Relaxed point defects in GeSi13C14 (P3)

Each is one defect in a periodic cell, named by the atoms that it adds and removes. Nearby atoms may have rearranged, and its site needn't be the most stable one. Unless it was free, the lattice is the bulk crystal's, which may come from another functional.

B in place of one C atom (BC41Ge3Si39, charge +1, atomic moments summing to 1.2 μB), loosely relaxed in r2SCAN+rVV10:
84
Lattice="8.1548 0 -5.0625 -4.0774 7.0623 -5.0625 4.0774 7.0623 5.0625" pbc="T T T"
C 4.077 7.057 -8.137
Si 5.257 5.7 -7.593
Si 2.311 6.729 -7.581
Si 4.662 8.76 -7.597
C 5.823 2.673 -5.706
C 2.927 3.711 -5.694
C 5.295 5.66 -5.711
C 2.255 6.712 -5.702
C -0.601 7.745 -5.689
C 7.556 7.744 -5.7
C 4.681 8.807 -5.711
C 1.726 9.728 -5.705
C 7.013 10.768 -5.7
Si 7.564 3.03 -5.089
Si 4.675 4.019 -5.068
Si 1.74 5.031 -5.066
Si -1.148 6.049 -5.064
Si 7.008 6.051 -5.082
Ge 4.076 7.047 -5.05
Si 1.137 8.057 -5.058
Si 6.416 9.094 -5.063
Ge -4.064 7.067 -5.048
Si 3.452 10.037 -5.038
Si 5.885 12.115 -5.031
C 5.232 1.004 -3.168
C 2.331 2.025 -3.168
C 7.56 3.001 -3.206
C 4.664 4.031 -3.171
C 1.748 5.04 -3.171
C -1.16 6.055 -3.169
C 6.991 6.058 -3.186
C 1.159 8.072 -3.166
C 9.314 8.068 -3.171
C -1.747 9.083 -3.167
C 6.409 9.082 -3.167
C 3.485 10.082 -3.152
C 0.588 11.095 -3.166
C 8.74 11.09 -3.166
C 4.08 7.061 -3.077
C 5.836 12.103 -3.147
Si 8.17 4.679 -2.612
Si 3.487 0.687 -2.521
Si 5.824 2.683 -2.547
Si 2.918 3.702 -2.542
Si 0.001 4.707 -2.542
Si 5.264 5.7 -2.531
Si 2.311 6.722 -2.532
Si -0.589 7.738 -2.536
Si 7.57 7.731 -2.537
Si 4.672 8.758 -2.519
Si 1.738 9.747 -2.526
Si 9.901 9.743 -2.54
Si -1.16 10.764 -2.542
Si 6.999 10.757 -2.526
Si 4.074 11.773 -2.533
C 0.609 1.75 -0.655
B 8.146 4.722 -0.664
C 2.256 6.711 -0.653
C 10.422 6.723 -0.653
C 2.926 3.704 -0.644
C 0.003 4.705 -0.644
C 5.282 5.664 -0.648
C 7.555 7.759 -0.636
C 4.685 8.816 -0.641
C 1.75 9.736 -0.631
C 4.078 11.771 -0.636
C 1.209 12.724 -0.636
Si 2.338 2.036 -0.002
Si 4.668 4.02 0
Si 1.747 5.03 -0.026
Ge 4.069 7.068 0.011
Si 1.144 8.065 -0.006
Si 9.301 8.073 -0.002
Si 6.413 9.107 0.002
Si 3.49 10.101 -0.003
Si 0.606 11.079 0.005
Si 6.972 6.1 0.061
C 1.769 5.039 1.86
C 6.977 6.074 1.935
C 3.49 10.091 1.892
C 4.075 7.064 1.984
Si 5.245 5.706 2.549
Si 2.308 6.718 2.524
Si 4.666 8.763 2.529

B in place of one C atom (BC41Ge3Si39, charge +3), loosely relaxed in r2SCAN+rVV10:
84
Lattice="8.1548 0 -5.0625 -4.0774 7.0623 -5.0625 4.0774 7.0623 5.0625" pbc="T T T"
Ge 4.088 7.052 -10.083
C 4.05 7.074 -8.131
Si 5.242 5.696 -7.601
Si 2.307 6.731 -7.551
Si 4.653 8.795 -7.592
C 5.834 2.674 -5.689
C 2.934 3.644 -5.678
C 5.269 5.653 -5.734
C 2.242 6.682 -5.687
C -0.615 7.727 -5.68
C 7.546 7.744 -5.714
C 4.674 8.824 -5.705
C 1.727 9.723 -5.689
C 6.963 10.756 -5.701
Si 4.67 4.013 -5.056
Si 6.981 6.055 -5.127
Si 6.412 9.075 -5.057
Si 7.566 3.072 -5.043
Si 1.725 4.993 -5.049
Si -1.164 6.033 -5.048
Ge 4.059 7.014 -5.036
Si 1.114 8.019 -5.036
Si 3.38 9.83 -4.944
Si 5.958 12.061 -4.897
C 6.936 6.096 -3.267
C 2.33 1.993 -3.165
C 4.66 4.026 -3.165
C 1.741 5.019 -3.168
C -1.176 6.046 -3.167
C 1.147 8.058 -3.16
C 9.311 8.067 -3.184
C -1.762 9.081 -3.163
C 6.398 9.088 -3.166
C 0.571 11.082 -3.154
C 8.729 11.079 -3.159
C 5.24 1.011 -3.149
C 7.583 3.11 -3.104
C 4.069 7.047 -3.07
C 3.477 10.074 -3.141
C 5.833 12.087 -3.089
Si 8.208 4.899 -2.637
Si 7.557 7.726 -2.619
Si -1.185 10.763 -2.558
Si 3.49 0.684 -2.497
Si 5.835 2.712 -2.528
Si 2.916 3.686 -2.546
Si -0.01 4.694 -2.546
Si 5.261 5.692 -2.548
Si 2.301 6.705 -2.534
Si -0.604 7.731 -2.541
Si 4.68 8.727 -2.512
Si 1.706 9.73 -2.512
Si 9.906 9.736 -2.538
Si 7.012 10.727 -2.496
Si 4.069 11.752 -2.495
B 8.582 6.016 -0.903
C 2.914 3.672 -0.657
C -0.008 4.708 -0.655
C 10.233 6.633 -0.715
C 2.258 6.696 -0.662
C 7.64 7.587 -0.695
C 0.56 1.733 -0.633
C 5.311 5.606 -0.647
C 4.691 8.778 -0.64
C 1.739 9.722 -0.63
C 4.061 11.741 -0.623
C 1.173 12.708 -0.622
Si 1.743 5.014 -0.06
Si 2.318 2.017 0.008
Si 4.635 3.989 0.015
Ge 4.061 7.042 0.01
Si 1.138 8.052 -0.021
Si 9.321 8.122 0.041
Si 6.393 9.059 0.025
Si 3.48 10.076 0.009
Si 0.592 11.057 0.018
Si 6.881 6.058 0.176
C 1.799 5.041 1.802
C 3.486 10.075 1.894
C 6.97 6.047 1.983
C 4.082 7.057 1.99
Si 2.312 6.707 2.453
Si 4.652 8.754 2.538
Si 5.213 5.687 2.573

B in place of one C atom (BC83Ge6Si78, charge -1), relaxed in r2SCAN+rVV10:
168
Lattice="8.1548 0 -10.125 -4.0774 7.0623 -10.125 4.0774 7.0623 10.125" pbc="T T T"
Ge 4.077 7.063 -20.225
B 4.076 7.063 -18.254
C 5.307 5.645 -15.804
C 2.234 6.705 -15.804
C 4.689 8.837 -15.804
Ge 4.077 7.063 -15.2
C 4.66 4.029 -13.285
C 1.157 8.075 -13.284
C 6.412 9.086 -13.284
C 4.076 7.063 -13.2
Si 5.824 2.684 -12.656
Si 5.253 5.705 -12.651
Si 2.313 6.722 -12.651
Si -0.589 7.738 -12.656
Si 4.664 8.761 -12.651
Si 6.995 10.766 -12.656
C 5.829 2.672 -10.757
C 2.928 3.707 -10.755
C 5.293 5.662 -10.764
C 2.256 6.709 -10.764
C -0.602 7.74 -10.757
C 7.557 7.744 -10.755
C 4.682 8.817 -10.765
C 1.746 9.736 -10.755
C 7.004 10.776 -10.756
Si 7.573 3.037 -10.123
Si 4.676 4.016 -10.125
Si 1.739 5.031 -10.126
Si -1.158 6.049 -10.123
Si 7.006 6.055 -10.126
Ge 4.077 7.063 -10.113
Si 1.139 8.067 -10.125
Si 6.416 9.106 -10.125
Si 3.486 10.104 -10.126
Si 5.816 12.104 -10.123
C 5.205 1.016 -8.227
C 7.568 3.063 -8.227
C 4.666 4.032 -8.227
C 1.757 5.036 -8.228
C -1.133 6.04 -8.227
C 6.991 6.069 -8.228
C 1.157 8.069 -8.226
C -1.724 9.109 -8.227
C 6.407 9.09 -8.226
C 3.481 10.085 -8.228
C 8.749 11.065 -8.227
C 5.795 12.087 -8.226
C 4.076 7.063 -8.132
Si 8.751 1.724 -7.577
Si 5.833 2.678 -7.601
Si 2.922 3.7 -7.599
Si 0.009 4.706 -7.599
Si 8.151 4.718 -7.599
Si -2.884 5.684 -7.576
Si 5.256 5.703 -7.589
Si 2.309 6.721 -7.589
Si -0.599 7.733 -7.601
Si 7.566 7.744 -7.599
Si 4.664 8.764 -7.589
Si 1.742 9.744 -7.599
Si 6.996 10.776 -7.601
Si 4.069 11.763 -7.599
Si 6.362 13.78 -7.576
C 3.475 0.68 -5.697
C 5.829 2.672 -5.694
C 2.929 3.708 -5.697
C 0.005 4.706 -5.696
C 8.154 4.715 -5.696
C 5.293 5.662 -5.704
C 2.256 6.709 -5.704
C -0.601 7.74 -5.694
C 7.556 7.745 -5.697
C 4.681 8.816 -5.704
C 1.747 9.734 -5.697
C 9.906 9.733 -5.697
C -1.149 10.775 -5.697
C 7.004 10.775 -5.694
C 4.072 11.767 -5.696
Si 5.219 1.006 -5.059
Si 2.339 2.036 -5.066
Si -0.59 3.041 -5.067
Si 7.569 3.045 -5.059
Si 4.676 4.017 -5.066
Si 1.74 5.03 -5.065
Si 9.893 5.033 -5.067
Si -1.149 6.049 -5.059
Si 7.006 6.056 -5.065
Ge 4.077 7.063 -5.052
Si 1.139 8.068 -5.066
Si 9.3 8.071 -5.066
Si -1.739 9.103 -5.058
Si 6.416 9.105 -5.066
Si 3.485 10.103 -5.065
Si 0.592 11.082 -5.066
Si 8.752 11.081 -5.059
Si 5.811 12.096 -5.059
Si 2.927 13.115 -5.067
C 2.332 2.024 -3.171
C -0.59 3.033 -3.172
C 7.564 3.033 -3.16
C 4.662 4.033 -3.166
C 1.747 5.04 -3.166
C 9.9 5.037 -3.172
C -1.158 6.058 -3.16
C 6.993 6.058 -3.167
C 1.16 8.071 -3.166
C 9.313 8.073 -3.171
C 6.407 9.085 -3.166
C 3.489 10.093 -3.167
C 0.584 11.093 -3.171
C 5.823 12.099 -3.159
C 2.919 13.12 -3.172
C 4.076 7.063 -3.071
Si 0.586 1.704 -2.528
Si 5.823 2.686 -2.53
Si 2.916 3.701 -2.534
Si -0.002 4.708 -2.532
Si 8.154 4.708 -2.532
Si 5.256 5.703 -2.526
Si 2.31 6.721 -2.526
Si 10.462 6.719 -2.528
Si -0.587 7.739 -2.53
Si 7.568 7.739 -2.534
Si 4.664 8.764 -2.526
Si 1.745 9.748 -2.534
Si 6.994 10.763 -2.53
Si 4.076 11.771 -2.532
Si 1.181 12.764 -2.528
C 0.607 1.762 -0.665
C 10.402 6.708 -0.665
C 1.221 12.717 -0.665
C 2.927 3.71 -0.635
C 0 4.711 -0.634
C 8.152 4.708 -0.634
C 5.292 5.662 -0.644
C 2.256 6.709 -0.643
C 7.555 7.742 -0.635
C 4.681 8.816 -0.643
C 1.749 9.735 -0.635
C 4.079 11.769 -0.634
Si 2.329 2.036 0.002
Si 4.67 4.021 -0.001
Si 1.738 5.031 -0.002
Si 7.006 6.053 -0.003
Ge 4.077 7.063 0.01
Si 1.145 8.07 -0.001
Si 9.304 8.063 0.002
Si 6.415 9.099 -0.001
Si 3.487 10.104 -0.003
Si 0.598 11.09 0.002
C 4.668 4.04 1.896
C 1.748 5.043 1.896
C 6.989 6.057 1.896
C 1.163 8.062 1.896
C 6.399 9.087 1.897
C 3.491 10.089 1.896
C 4.076 7.063 1.99
Si 2.924 3.706 2.526
Si 5.257 5.705 2.536
Si 2.31 6.718 2.536
Si 7.56 7.742 2.526
Si 4.661 8.764 2.536
Si 1.746 9.739 2.526
C 5.292 5.662 4.418
C 2.256 6.71 4.418
C 4.682 8.815 4.418
Ge 4.077 7.063 5.074
C 4.076 7.063 7.047

B in place of one C atom (BC83Ge6Si78, atomic moments summing to 0.6 μB), loosely relaxed in r2SCAN+rVV10:
168
Lattice="8.1548 0 -10.125 -4.0774 7.0623 -10.125 4.0774 7.0623 10.125" pbc="T T T"
B 4.061 7.043 -18.277
C 5.312 5.65 -15.805
C 2.231 6.709 -15.803
C 4.69 8.831 -15.807
Ge 4.07 7.056 -15.188
C 4.661 4.031 -13.288
C 1.157 8.075 -13.282
C 6.413 9.084 -13.285
C 4.076 7.062 -13.201
Si 5.824 2.685 -12.659
Si -0.588 7.738 -12.657
Si 4.665 8.761 -12.65
Si 6.996 10.766 -12.659
Si 5.255 5.704 -12.649
Si 2.311 6.722 -12.649
C 5.827 2.67 -10.758
C 2.928 3.707 -10.756
C 5.293 5.661 -10.764
C 2.257 6.709 -10.765
C -0.599 7.739 -10.756
C 7.557 7.742 -10.754
C 4.682 8.815 -10.767
C 1.747 9.736 -10.755
C 7.003 10.774 -10.76
Si 7.568 3.029 -10.13
Si 4.674 4.016 -10.127
Si 1.741 5.03 -10.127
Si -1.152 6.047 -10.127
Si 7.004 6.051 -10.128
Ge 4.077 7.063 -10.113
Si 1.143 8.068 -10.126
Si 6.415 9.104 -10.127
Si 3.487 10.103 -10.128
Si 5.812 12.101 -10.131
Ge 8.147 14.112 -10.125
C 5.196 1.021 -8.23
C 7.569 3.035 -8.229
C 4.668 4.032 -8.228
C 1.764 5.038 -8.229
C -1.116 6.045 -8.23
C 6.994 6.059 -8.229
C 1.167 8.071 -8.228
C -1.726 9.098 -8.23
C 6.412 9.092 -8.228
C 3.486 10.089 -8.231
C 8.746 11.091 -8.232
C 5.801 12.092 -8.232
C 4.082 7.067 -8.133
Si 8.773 1.74 -7.554
Si 5.823 2.681 -7.596
Si 2.923 3.701 -7.599
Si 0.023 4.707 -7.598
Si 8.157 4.714 -7.594
Si -2.837 5.696 -7.564
Si 5.256 5.704 -7.587
Si 2.316 6.721 -7.588
Si -0.577 7.735 -7.597
Si 7.569 7.743 -7.596
Si 4.666 8.768 -7.588
Si 1.747 9.746 -7.598
Si 6.997 10.782 -7.595
Si 4.065 11.768 -7.597
Si 6.337 13.799 -7.565
C 3.474 0.68 -5.697
C 5.826 2.671 -5.694
C 2.929 3.708 -5.697
C 0.007 4.707 -5.697
C 8.154 4.708 -5.697
C 5.293 5.662 -5.704
C 2.259 6.708 -5.704
C -0.596 7.739 -5.694
C 7.556 7.743 -5.698
C 4.681 8.817 -5.705
C 1.748 9.734 -5.698
C 9.906 9.736 -5.699
C -1.149 10.772 -5.698
C 7.004 10.776 -5.694
C 4.071 11.767 -5.698
Si 5.213 1.008 -5.053
Si 2.338 2.037 -5.066
Si -0.588 3.041 -5.067
Si 7.561 3.042 -5.055
Si 4.673 4.018 -5.064
Si 1.742 5.031 -5.064
Si 9.892 5.031 -5.065
Si -1.142 6.049 -5.052
Si 7.003 6.053 -5.064
Ge 4.078 7.063 -5.051
Si 1.146 8.068 -5.064
Si 9.297 8.071 -5.067
Si -1.732 9.098 -5.054
Si 6.414 9.103 -5.065
Si 3.486 10.102 -5.065
Si 0.596 11.081 -5.066
Si 8.749 11.08 -5.058
Si 5.807 12.093 -5.058
Si 2.927 13.115 -5.067
C 2.334 2.024 -3.171
C -0.59 3.033 -3.172
C 7.564 3.03 -3.161
C 4.663 4.033 -3.166
C 1.748 5.04 -3.165
C 9.899 5.036 -3.173
C -1.157 6.058 -3.156
C 6.993 6.057 -3.168
C 1.161 8.071 -3.165
C 9.311 8.074 -3.174
C 6.408 9.087 -3.167
C 3.49 10.093 -3.167
C 0.585 11.093 -3.172
C 5.824 12.1 -3.162
C 2.921 13.12 -3.173
C 4.077 7.063 -3.072
Si 0.588 1.704 -2.535
Si 5.822 2.686 -2.528
Si 2.918 3.702 -2.535
Si 0.001 4.707 -2.532
Si 8.153 4.709 -2.534
Si 5.256 5.703 -2.526
Si 2.312 6.721 -2.526
Si 10.459 6.721 -2.534
Si -0.584 7.738 -2.528
Si 7.566 7.739 -2.535
Si 4.664 8.764 -2.527
Si 1.748 9.748 -2.536
Si 6.995 10.764 -2.53
Si 4.078 11.771 -2.534
Si 1.184 12.764 -2.535
C 0.608 1.758 -0.666
C 10.397 6.707 -0.671
C 1.226 12.716 -0.67
C 2.927 3.708 -0.634
C 0 4.704 -0.632
C 8.15 4.706 -0.637
C 5.291 5.661 -0.644
C 2.256 6.708 -0.643
C 7.553 7.741 -0.636
C 4.681 8.815 -0.644
C 1.749 9.736 -0.635
C 4.081 11.769 -0.636
Si 2.332 2.032 -0.003
Si 4.672 4.019 -0.002
Si 1.737 5.03 -0.004
Si 7.004 6.052 -0.004
Ge 4.077 7.062 0.009
Si 1.143 8.07 -0.003
Si 9.298 8.062 -0.003
Si 6.414 9.098 -0.002
Si 3.489 10.104 -0.005
Si 0.594 11.09 -0.007
C 4.668 4.037 1.895
C 1.747 5.042 1.895
C 6.988 6.059 1.894
C 1.161 8.074 1.895
C 6.398 9.09 1.895
C 3.493 10.095 1.894
C 4.076 7.064 1.988
Si 2.929 3.712 2.531
Si 5.256 5.706 2.535
Si 2.313 6.725 2.537
Si 7.55 7.745 2.527
Si 4.662 8.766 2.534
Si 1.754 9.752 2.528
C 5.291 5.662 4.416
C 2.256 6.709 4.417
C 4.682 8.815 4.417
Ge 4.077 7.062 5.072
C 4.075 7.062 7.046
